Relaxed structures from a DFT study of these cases:
- interstitial Ti in Ni2Al3 (P-3m1)
- Ti on Al's site in Ni2Al3 (P-3m1)
- Ti on Ni's site in Ni2Al3 (P-3m1)

They can include metastable forms and reference structures, such as a clean host or a free molecule. Learned potentials proposed many of the starting structures, and made any amorphous part.

A periodic cell (Al108Ni72Ti), relaxed in r2SCAN:
181
Lattice="0 0 14.5981 0 13.878 4.866 -12.0187 6.939 -4.866" pbc="T T T"
Al -7.962 4.597 -3.171
Al -9.865 5.696 -1.69
Ni -2.016 1.164 -0.725
Ni -7.997 4.617 -0.704
Ni -4.006 4.626 -0.712
Ni -10.076 8.061 -0.749
Ni -6.003 8.099 -0.71
Ni -8.007 11.569 -0.71
Ni -10.015 15.035 -0.712
Al -6.009 3.47 0
Al -8.006 6.949 0.013
Al -4.006 6.94 0
Al -10.004 10.409 0.013
Al -6.003 10.412 0.007
Al -8.011 13.878 0
Ni -4.022 2.322 0.704
Ni -10.003 5.775 0.725
Ni -6.009 5.783 0.712
Ni -8.015 9.25 0.709
Ni -10.015 12.721 0.712
Al -2.153 1.243 1.69
Al -8.003 4.621 1.718
Al -4.006 4.638 1.709
Al 0 4.684 1.695
Al -9.978 8.117 1.716
Al -6.006 8.093 1.712
Al -2.004 8.097 1.71
Al -8.013 11.569 1.712
Al -4.013 11.561 1.707
Al -10.005 15.029 1.709
Al -6.009 15.033 1.71
Ti 0 0 2.433
Al -4.057 2.342 3.171
Al 0 2.486 3.176
Al -10.023 5.787 3.158
Al -6.01 5.784 3.156
Al -2.014 5.788 3.157
Al -4.006 9.248 3.154
Al -8.006 9.256 3.159
Al -10.015 12.72 3.156
Al -6.013 12.724 3.154
Al -8.013 16.179 3.157
Ni -1.943 1.122 4.117
Ni 0 11.55 4.141
Ni -8.015 4.628 4.151
Ni -4.012 4.63 4.156
Ni 0 4.644 4.162
Ni -10.014 8.096 4.154
Ni -6.01 8.095 4.153
Ni -2.004 8.096 4.154
Ni -8.014 11.565 4.153
Ni -4.004 11.567 4.157
Ni -10.015 15.028 4.156
Ni -6.009 15.034 4.154
Al -6.016 3.473 4.873
Al -2.015 3.47 4.879
Al -8.013 6.939 4.866
Al -4.008 6.939 4.866
Al 0 6.939 4.866
Al -10.016 10.408 4.866
Al -6.016 10.405 4.859
Al -2.015 10.408 4.853
Al -8.013 13.877 4.866
Al -4.013 13.868 4.853
Al -10.021 17.337 4.879
Al 0 0 5.164
Ni -4.004 2.311 5.575
Ni 0 2.328 5.592
Ni -10.014 5.782 5.578
Ni -6.01 5.783 5.579
Ni -2.004 5.782 5.578
Ni -4.012 9.248 5.576
Ni 0 9.234 5.57
Ni -8.015 9.25 5.581
Ni -10.015 12.72 5.579
Ni -6.015 12.718 5.576
Ni -1.943 12.757 5.615
Ni -8.013 16.191 5.578
Al -2.04 1.178 6.582
Al -8.006 4.622 6.573
Al -4.006 4.63 6.578
Al 0 4.637 6.584
Al -10.023 8.091 6.575
Al -6.01 8.094 6.576
Al -2.014 8.09 6.575
Al 0 11.392 6.556
Al -4.057 11.536 6.561
Al -8.014 11.565 6.576
Al -10.012 15.033 6.578
Al -6.02 15.028 6.575
Al -4.013 2.317 8.025
Al 0 2.305 8.024
Al -9.978 5.761 8.016
Al -6.006 5.785 8.021
Al -2.004 5.781 8.022
Al -4.006 9.24 8.023
Al 0 9.194 8.038
Al -8.003 9.257 8.014
Al -2.153 12.635 8.042
Al -10.012 12.723 8.021
Al -6.02 12.728 8.023
Al -8.014 16.191 8.022
Ni -2.005 1.157 9.02
Ni -8.015 4.628 9.023
Ni -4.005 4.626 9.019
Ni 0 4.623 9.017
Ni -10.003 8.103 9.007
Ni -6.009 8.095 9.02
Ni -2.003 8.089 9.022
Ni -8.013 11.565 9.02
Ni -4.022 11.556 9.028
Ni 0 11.635 8.983
Ni -10.015 15.036 9.019
Ni -6.015 15.038 9.022
Al 0 0 9.732
Al -6.003 3.466 9.725
Al -2.003 3.469 9.732
Al -8.006 6.929 9.719
Al -4.006 6.938 9.732
Al 0 6.932 9.739
Al -10.021 10.419 9.719
Al -6.009 10.409 9.732
Al -1.998 10.398 9.745
Al -8.013 13.879 9.732
Al -4.013 13.888 9.745
Al -10.016 17.348 9.732
Ni -4.004 2.311 10.447
Ni 0 2.315 10.444
Ni -6.003 5.779 10.442
Ni -2.003 5.781 10.445
Ni -7.997 9.261 10.436
Ni -4.006 9.252 10.444
Ni 0 9.255 10.441
Ni -10.015 12.728 10.442
Ni -6.009 12.722 10.444
Ni -8.014 16.191 10.445
Ni -10.076 5.817 10.481
Ni -2.016 12.714 10.458
Al -1.996 1.152 11.441
Al -4.005 4.626 11.442
Al 0 4.633 11.439
Al -5.999 8.089 11.441
Al -2.007 8.094 11.444
Al -9.865 8.182 11.422
Al 0 11.522 11.448
Al -8.013 11.577 11.441
Al -4.015 11.56 11.45
Al -10.015 15.036 11.442
Al -6.013 15.032 11.444
Al -4.015 2.318 12.88
Al 0 2.356 12.882
Al -5.999 5.789 12.889
Al -2.007 5.784 12.887
Al 0 9.245 12.891
Al -7.962 9.281 12.904
Al -4.005 9.252 12.888
Al -10.005 12.727 12.889
Al -6.009 12.723 12.888
Al -1.996 12.726 12.89
Al -8.013 16.187 12.887
Ni 0 4.623 13.889
Ni -2.003 8.097 13.885
Ni -4.004 11.567 13.883
Ni 0 11.563 13.886
Ni -6.008 15.034 13.885
Al 0 0 14.3
Al -1.998 3.48 14.585
Al 0 6.946 14.591
Al -2.003 10.409 14.598
Al -4.006 13.878 14.598
Al -10.004 17.347 14.585
Ni 0 2.243 15.347
Ni -2.003 5.789 15.309
Ni -4.005 9.252 15.311
Ni 0 9.255 15.313
Ni -6.008 12.722 15.311
Ni -2.005 12.721 15.31
Ni -8.007 16.187 15.309
Al 0 11.573 16.307
Al 0 9.241 17.747
Al -2.04 12.7 17.748

A periodic cell (Al107Ni72Ti), relaxed in r2SCAN:
180
Lattice="0 0 14.5981 0 13.878 4.866 -12.0187 6.939 -4.866" pbc="T T T"
Al -7.998 4.618 -3.149
Al -9.991 8.11 -3.15
Al -10.018 5.784 -1.715
Ni -2.011 1.161 -0.715
Ni -8.014 4.627 -0.711
Ni -4.007 4.629 -0.712
Ni -10.015 8.096 -0.713
Ni -6.008 8.097 -0.712
Ni -8.011 11.565 -0.712
Ni -10.014 15.032 -0.712
Ti 0 0 0
Al -6.015 3.473 -0.001
Al -2.006 3.474 0
Al -8.013 6.94 -0.003
Al -4.007 6.941 0
Al -10.015 10.408 -0.003
Al -6.009 10.409 0
Al -8.011 13.876 0
Al -10.013 17.343 0
Ni -4.016 2.319 0.707
Ni -10.015 5.782 0.709
Ni -6.011 5.785 0.712
Ni -8.013 9.252 0.712
Ni -10.015 12.719 0.712
Al -2.027 1.171 1.716
Al -8.013 4.626 1.711
Al -4.01 4.628 1.711
Al 0 4.643 1.717
Al -10.016 8.095 1.711
Al -6.011 8.095 1.711
Al -2.006 8.096 1.71
Al -8.014 11.563 1.711
Al -4.013 11.561 1.712
Al -10.016 15.03 1.711
Al -6.011 15.032 1.71
Al -4.013 2.317 3.154
Al 0 2.31 3.151
Al -10.016 5.783 3.155
Al -6.011 5.783 3.155
Al -2.006 5.782 3.156
Al -8.013 9.252 3.155
Al -4.01 9.25 3.155
Al -10.016 12.72 3.155
Al -6.013 12.719 3.155
Al -8.014 16.189 3.156
Ni -2.004 1.157 4.153
Ni -8.013 4.626 4.154
Ni -4.008 4.626 4.154
Ni 0 4.625 4.155
Ni -10.015 8.096 4.157
Ni -6.011 8.093 4.154
Ni -2.005 8.093 4.154
Ni -8.015 11.565 4.154
Ni -4.016 11.559 4.159
Ni 0 11.555 4.151
Ni -10.016 15.033 4.154
Ni -6.012 15.034 4.154
Al 0 0 4.868
Al -6.009 3.47 4.866
Al -2.004 3.469 4.863
Al -8.013 6.938 4.869
Al -4.007 6.937 4.866
Al 0 6.933 4.865
Al -10.017 10.409 4.869
Al -6.015 10.405 4.867
Al -2.006 10.404 4.866
Al -8.015 13.878 4.866
Al -4.012 13.878 4.866
Al -10.017 17.347 4.863
Ni -4.006 2.313 5.578
Ni 0 2.313 5.576
Ni -10.015 5.782 5.579
Ni -6.008 5.781 5.578
Ni -2.004 5.78 5.578
Ni -4.007 9.249 5.578
Ni 0 9.241 5.573
Ni -8.014 9.251 5.577
Ni -10.016 12.723 5.578
Ni -6.012 12.722 5.578
Ni -2.011 12.717 5.581
Ni -8.015 16.191 5.578
Al -2.003 1.156 6.577
Al -8.006 4.622 6.578
Al -4.005 4.624 6.577
Al 0 4.625 6.577
Al -10.018 8.094 6.581
Al -6.008 8.093 6.576
Al -2.003 8.091 6.577
Al 0 11.537 6.582
Al -8.014 11.567 6.576
Al -4.021 11.557 6.583
Al -10.016 15.036 6.577
Al -6.013 15.037 6.577
Al -4.005 2.313 8.022
Al 0 2.312 8.021
Al -9.991 5.768 8.016
Al -6.006 5.78 8.021
Al -2.002 5.781 8.021
Al -4.005 9.25 8.022
Al 0 9.244 8.02
Al -7.998 9.26 8.016
Al -10.016 12.726 8.021
Al -6.011 12.724 8.022
Al -2 12.723 8.018
Al -8.014 16.193 8.021
Ni -2.004 1.157 9.023
Ni -8.003 4.62 9.025
Ni -4.003 4.626 9.02
Ni 0 4.626 9.02
Ni -10.007 8.1 9.017
Ni -6.006 8.095 9.02
Ni -2.003 8.094 9.02
Ni -8.011 11.568 9.02
Ni -4.005 11.566 9.021
Ni 0 11.564 9.019
Ni -10.015 15.037 9.02
Ni -6.01 15.036 9.02
Al 0 0 9.73
Al -6.004 3.466 9.733
Al -2.002 3.47 9.735
Al -8.007 6.939 9.732
Al -4.004 6.939 9.732
Al 0 6.939 9.732
Al -10.013 10.413 9.732
Al -6.004 10.412 9.731
Al -2.002 10.408 9.729
Al -8.011 13.88 9.732
Al -4.006 13.879 9.729
Al -10.015 17.348 9.735
Ni -4.005 2.312 10.443
Ni 0 2.314 10.445
Ni -10.007 5.778 10.448
Ni -6.006 5.783 10.444
Ni -2.003 5.784 10.444
Ni -8.003 9.258 10.439
Ni -4.003 9.252 10.444
Ni 0 9.252 10.444
Ni -10.014 12.724 10.444
Ni -6.008 12.724 10.444
Ni -2.004 12.721 10.442
Ni -8.011 16.191 10.444
Al -2 1.155 11.447
Al -4.005 4.628 11.442
Al 0 4.634 11.444
Al -6.006 8.098 11.443
Al -2.002 8.097 11.443
Al -8.009 11.567 11.443
Al -4.005 11.565 11.443
Al 0 11.566 11.443
Al -10.013 15.035 11.442
Al -6.007 15.034 11.443
Al -4.021 2.321 12.882
Al 0 2.341 12.882
Al -6.008 5.785 12.888
Al -2.003 5.787 12.887
Al -8.006 9.256 12.887
Al -4.005 9.254 12.887
Al 0 9.253 12.888
Al -10.013 12.721 12.888
Al -6.007 12.722 12.887
Al -2.003 12.722 12.887
Al -8.009 16.189 12.887
Ni 0 4.637 13.891
Ni -2.004 8.098 13.886
Ni -4.006 11.565 13.886
Ni 0 11.565 13.889
Ni -6.008 15.032 13.886
Al 0 6.945 14.599
Al -2.004 10.409 14.601
Al -4.006 13.877 14.601
Ni 0 2.323 15.314
Ni -2.005 5.785 15.31
Ni -4.008 9.252 15.31
Ni 0 9.253 15.309
Ni -6.01 12.72 15.31
Ni -2.004 12.721 15.311
Ni -8.011 16.188 15.31
Al 0 11.568 16.313
Al 0 9.235 17.748
Al -2.027 12.707 17.748

A periodic cell (Al107Ni72Ti), relaxed in r2SCAN:
180
Lattice="0 0 14.5981 0 13.878 4.866 -12.0187 6.939 -4.866" pbc="T T T"
Al -8.015 4.629 -3.156
Al -9.978 8.074 -3.178
Ni -2 1.158 -0.723
Ni -8.015 4.628 -0.713
Ni -4.005 4.625 -0.71
Ni -10.039 8.109 -0.719
Ni -6.013 8.097 -0.713
Ni -8.002 11.571 -0.71
Ni -10.016 15.031 -0.713
Al 0 0.002 0.027
Al -6.013 3.471 -0.005
Al -2.001 3.468 0.027
Al -8.012 6.939 0.003
Al -10.001 10.417 0.026
Al -6.007 10.409 0.004
Al -8.011 13.879 0.004
Ni -10.009 5.781 0.712
Ni -6.012 5.784 0.712
Ni -8.008 9.247 0.712
Ni -10.017 12.728 0.712
Al -4.014 4.631 1.711
Al 0 4.67 1.688
Al -10.012 8.093 1.718
Al -6.007 8.095 1.712
Al -2.002 8.092 1.71
Al -8.009 11.567 1.712
Al -4.005 11.565 1.712
Al -10.014 15.037 1.712
Al -6.008 15.036 1.712
Al -3.999 2.328 3.156
Ti 0 2.313 3.169
Al -6.014 5.785 3.156
Al -2.012 5.769 3.156
Al -8.01 9.253 3.155
Al -4.005 9.251 3.154
Al -10.013 12.723 3.155
Al -6.008 12.722 3.154
Al -8.013 16.192 3.154
Al -10.032 19.659 3.156
Ni -1.979 1.17 4.147
Ni 0 4.598 4.147
Ni -4.017 4.632 4.156
Ni -10.011 8.093 4.159
Ni -6.009 8.097 4.155
Ni -2.003 8.092 4.153
Ni -8.012 11.565 4.154
Ni -4.006 11.562 4.152
Ni 0 11.566 4.156
Ni -10.014 15.034 4.155
Ni -6.012 15.036 4.152
Al -6.011 3.47 4.87
Al -2.018 3.478 4.892
Al -8.012 6.939 4.868
Al -4.008 6.94 4.87
Al 0 6.939 4.869
Al -10.016 10.408 4.868
Al -6.009 10.409 4.865
Al -2.003 10.405 4.861
Al -8.011 13.878 4.865
Al -4.007 13.878 4.856
Al -10.015 17.345 4.87
Ni 0 2.313 5.617
Ni -6.012 5.784 5.579
Ni -2.002 5.789 5.578
Ni 0 9.248 5.578
Ni -8.012 9.253 5.578
Ni -4.006 9.253 5.577
Ni -10.014 12.722 5.578
Ni -6.009 12.722 5.577
Ni -2.008 12.714 5.574
Ni -8.012 16.191 5.577
Ni -4.015 16.191 5.574
Al -8.014 4.626 6.578
Al -4.01 4.628 6.578
Al 0 4.63 6.584
Al -10.015 8.095 6.575
Al -6.01 8.097 6.578
Al -2.004 8.098 6.578
Al -8.01 11.567 6.577
Al -4.004 11.568 6.576
Al 0 11.556 6.577
Al -10.015 15.033 6.578
Al -6.005 15.035 6.576
Al -2.041 15.013 6.554
Al -8.011 18.502 6.578
Al -4.008 2.314 8.021
Al 0 2.313 8.038
Al -6.01 5.783 8.02
Al -2.005 5.784 8.021
Al 0 9.246 8.022
Al -8.015 9.255 8.02
Al -4.006 9.253 8.02
Al -10.014 12.718 8.02
Al -6.007 12.723 8.02
Al -1.987 12.72 8.022
Al -8.011 16.191 8.02
Al -10.016 19.658 8.021
Ni -4.006 4.626 9.02
Ni 0 4.631 9.025
Ni -10.018 8.097 9.009
Ni -6.007 8.097 9.018
Ni -2.004 8.095 9.021
Ni -8.013 11.564 9.022
Ni -4.003 11.567 9.019
Ni 0 11.553 9.022
Ni -10.013 15.036 9.018
Ni -6.006 15.036 9.019
Ni -8.013 18.503 9.021
Al 0 0 9.734
Al -6.01 3.47 9.731
Al -2.003 3.469 9.734
Al -8.012 6.939 9.722
Al -4.007 6.939 9.731
Al 0 6.939 9.734
Al -6.006 10.41 9.727
Al -2.003 10.406 9.736
Al -8.009 13.88 9.727
Al -4.006 13.878 9.735
Al -10.016 17.346 9.731
Al -10.017 10.407 9.759
Al 0 13.861 9.758
Ni -4.007 2.314 10.444
Ni 0 2.313 10.446
Ni -6.01 5.783 10.443
Ni -2.005 5.783 10.444
Ni 0 9.249 10.445
Ni -8.003 9.252 10.44
Ni -4.007 9.252 10.443
Ni -10.011 12.729 10.44
Ni -6.006 12.723 10.444
Ni -2.01 12.72 10.444
Ni -8.013 16.191 10.443
Ni -4.011 16.186 10.444
Ni -10.016 19.659 10.444
Al -2.004 1.156 11.441
Al -4.009 4.628 11.443
Al 0 4.627 11.441
Al -6.013 8.096 11.443
Al -2.004 8.094 11.444
Al -8.004 11.57 11.443
Al -4.008 11.563 11.444
Al 0 11.561 11.444
Al -10.017 15.031 11.443
Al -6.012 15.034 11.444
Al -2.007 15.032 11.45
Al -4.004 2.316 12.886
Al 0 2.313 12.882
Al -6.012 5.784 12.886
Al -2.005 5.779 12.886
Al -8.02 9.267 12.888
Al -4.008 9.252 12.886
Al 0 9.251 12.886
Al -10.006 12.708 12.888
Al -6.004 12.724 12.888
Al -2.003 12.719 12.887
Al -8.013 16.19 12.886
Al -10.019 19.661 12.886
Ni 0 4.623 13.875
Ni -2.005 8.097 13.885
Ni -4.005 11.564 13.888
Ni 0 11.565 13.886
Ni -6.01 15.036 13.888
Ni -2.007 15.032 13.891
Ni -8.012 18.501 13.885
Al -4.01 6.941 14.594
Al 0 6.94 14.588
Al -2.003 10.407 14.597
Al -4.007 13.878 14.6
Al -10.015 17.344 14.594
Ni 0 2.313 15.329
Ni -2.008 5.79 15.306
Ni -4.006 9.252 15.309
Ni 0 9.251 15.309
Ni -6.006 12.723 15.311
Ni -2.002 12.72 15.31
Ni -8.012 16.192 15.309
Ni -10.011 19.653 15.306
Al 0 11.562 16.309
Al 0 9.249 17.753
Al -1.999 12.722 17.752

A periodic cell (Al108Ni71Ti), relaxed in r2SCAN:
180
Lattice="0 0 14.5981 0 13.878 4.866 -12.0187 6.939 -4.866" pbc="T T T"
Al -8.012 4.633 -3.159
Al -9.884 8.02 -3.089
Ni -1.958 1.182 -0.674
Ni -4.064 4.659 -0.73
Ni -10.001 8.087 -0.685
Ni -6.008 8.101 -0.71
Ni -8.01 11.567 -0.711
Ni -10.01 15.033 -0.71
Al -8.01 6.938 -0.001
Al -4.009 6.948 0.006
Al -10.012 10.41 0.026
Al -6.006 10.409 0.005
Al -8.01 13.881 0.005
Al -10.009 17.341 0.006
Ni -4.002 2.313 0.712
Ni -6.012 5.784 0.709
Ni -8.011 9.256 0.72
Ni -10.012 12.721 0.72
Al -8.014 4.629 1.712
Al -4.012 4.629 1.704
Al -10.007 8.09 1.725
Al -6.013 8.095 1.712
Al -1.997 8.093 1.707
Al -8.01 11.566 1.716
Al -4.021 11.555 1.703
Al -10.017 15.032 1.712
Al -6.026 15.027 1.703
Al 0 4.778 1.777
Al -4.037 2.335 3.172
Al 0 2.313 3.215
Al -6.009 5.782 3.152
Al -2.038 5.798 3.172
Al -4.005 9.245 3.153
Al -8.012 9.254 3.159
Al -10.014 12.721 3.159
Al -6.014 12.719 3.152
Al -8.018 16.195 3.153
Al -10.019 19.623 3.172
Ni 0 11.498 4.136
Ni -4.014 11.557 4.149
Ni -6.02 15.032 4.149
Ni -8.012 4.625 4.152
Ni -4.009 4.628 4.155
Ni 0 4.642 4.181
Ni -10.013 8.094 4.153
Ni -6.008 8.096 4.152
Ni -2.009 8.094 4.156
Ni -8.011 11.566 4.158
Ni -10.015 15.035 4.152
Ni -8.017 18.5 4.156
Al -4.012 13.875 4.827
Al -6.013 3.47 4.871
Al -2.006 3.471 4.892
Al -8.007 6.936 4.854
Al -4.009 6.942 4.871
Al 0 6.942 4.865
Al -10.013 10.41 4.871
Al -6.01 10.407 4.868
Al -2.01 10.402 4.872
Al -8.015 13.878 4.868
Al -10.015 17.344 4.871
Al -6.018 17.345 4.872
Ni -4.008 2.317 5.586
Ni 0 2.313 5.592
Ni -10.011 5.78 5.579
Ni -6.005 5.78 5.576
Ni -2.007 5.782 5.586
Ni -8.008 9.25 5.579
Ni 0 9.249 5.575
Ni -4.006 9.254 5.577
Ni -10.015 12.727 5.579
Ni -6.006 12.723 5.57
Ni -2.001 12.725 5.578
Ni -8.011 16.19 5.577
Ni -10.018 19.657 5.586
Al -4.009 4.627 6.582
Al 0 4.636 6.591
Al -9.976 8.073 6.568
Al -5.993 8.088 6.569
Al -2.001 8.093 6.578
Al -8.008 11.568 6.576
Al -4.007 11.572 6.573
Al 0 11.558 6.57
Al -6.004 15.03 6.573
Al -2.135 14.959 6.644
Al -10.014 15.052 6.569
Al -4.006 2.315 8.025
Al 0 2.313 8.015
Al -6.005 5.78 8.018
Al -2.005 5.782 8.025
Al -7.962 9.233 8.008
Al -4.001 9.256 8.019
Al 0 9.252 8.018
Al -5.989 12.733 8.013
Al -2 12.684 8.038
Al -10.006 12.775 8.008
Al -8.006 16.193 8.019
Al -10.017 19.659 8.025
Ni -4.007 4.627 9.024
Ni 0 4.629 9.019
Ni -5.998 8.093 9.015
Ni -2.004 8.096 9.018
Ni -7.955 11.598 9.002
Ni -4.002 11.561 9.022
Ni 0 11.562 9.021
Ni -10.013 15.045 9.015
Ni -6.011 15.04 9.022
Ni -2.017 15.026 9.047
Ni -10.06 8.121 9.058
Al -9.89 10.481 9.538
Al -6.008 3.468 9.734
Al -2.005 3.471 9.737
Al -8.007 6.936 9.693
Al -4.004 6.939 9.734
Al 0 6.945 9.72
Al -6 10.406 9.738
Al -2.004 10.405 9.737
Al -8.01 13.887 9.738
Al -4.009 13.877 9.731
Al -10.014 17.349 9.734
Al 0 13.874 9.758
Ni 0 2.313 10.411
Ni -10.018 5.786 10.444
Ni -6.013 5.784 10.436
Ni -2.004 5.788 10.445
Ni -8.016 9.252 10.444
Ni -4.008 9.251 10.443
Ni 0 9.257 10.442
Ni -10.018 12.718 10.444
Ni -6.007 12.723 10.441
Ni -8.014 16.19 10.443
Ni -2.001 12.718 10.452
Al -4.011 4.629 11.442
Al 0 4.672 11.434
Al -6.015 8.091 11.439
Al -2.005 8.113 11.435
Al -8.007 11.568 11.436
Al -4.005 11.568 11.444
Al 0 11.562 11.448
Al -10.022 15.032 11.439
Al -6.006 15.034 11.444
Al -7.998 18.494 11.435
Al -2.012 15.029 11.457
Al 0 2.313 12.724
Al -6.03 5.794 12.879
Al -2.012 5.836 12.874
Al -7.981 9.274 12.904
Al -4.013 9.254 12.885
Al 0 9.257 12.884
Al -9.981 12.737 12.904
Al -6.01 12.721 12.884
Al -2.001 12.72 12.891
Al -8.014 16.184 12.885
Al -9.974 19.626 12.874
Ni 0 4.574 13.924
Ni -2.006 8.106 13.881
Ni -4.007 11.564 13.884
Ni 0 11.564 13.89
Ni -6.01 15.035 13.884
Ni -2.006 15.033 13.885
Ni -8.005 18.496 13.881
Al -2.128 3.542 14.404
Al 0 6.946 14.559
Al -2.004 10.41 14.6
Al -4.012 13.875 14.586
Al 0 13.876 14.603
Ti 0 2.313 15.218
Ni -2.001 5.779 15.31
Ni 0 9.248 15.303
Ni -4.004 9.251 15.309
Ni -6.013 12.719 15.308
Ni -2.007 12.719 15.311
Ni -8.012 16.193 15.309
Ni -4.011 16.189 15.311
Al 0 11.56 16.308
Al -2.043 15.012 16.3
Al 0 9.228 17.745
Al -2.045 12.687 17.74
Al -4.057 16.172 17.74
Al 0 13.733 19.27
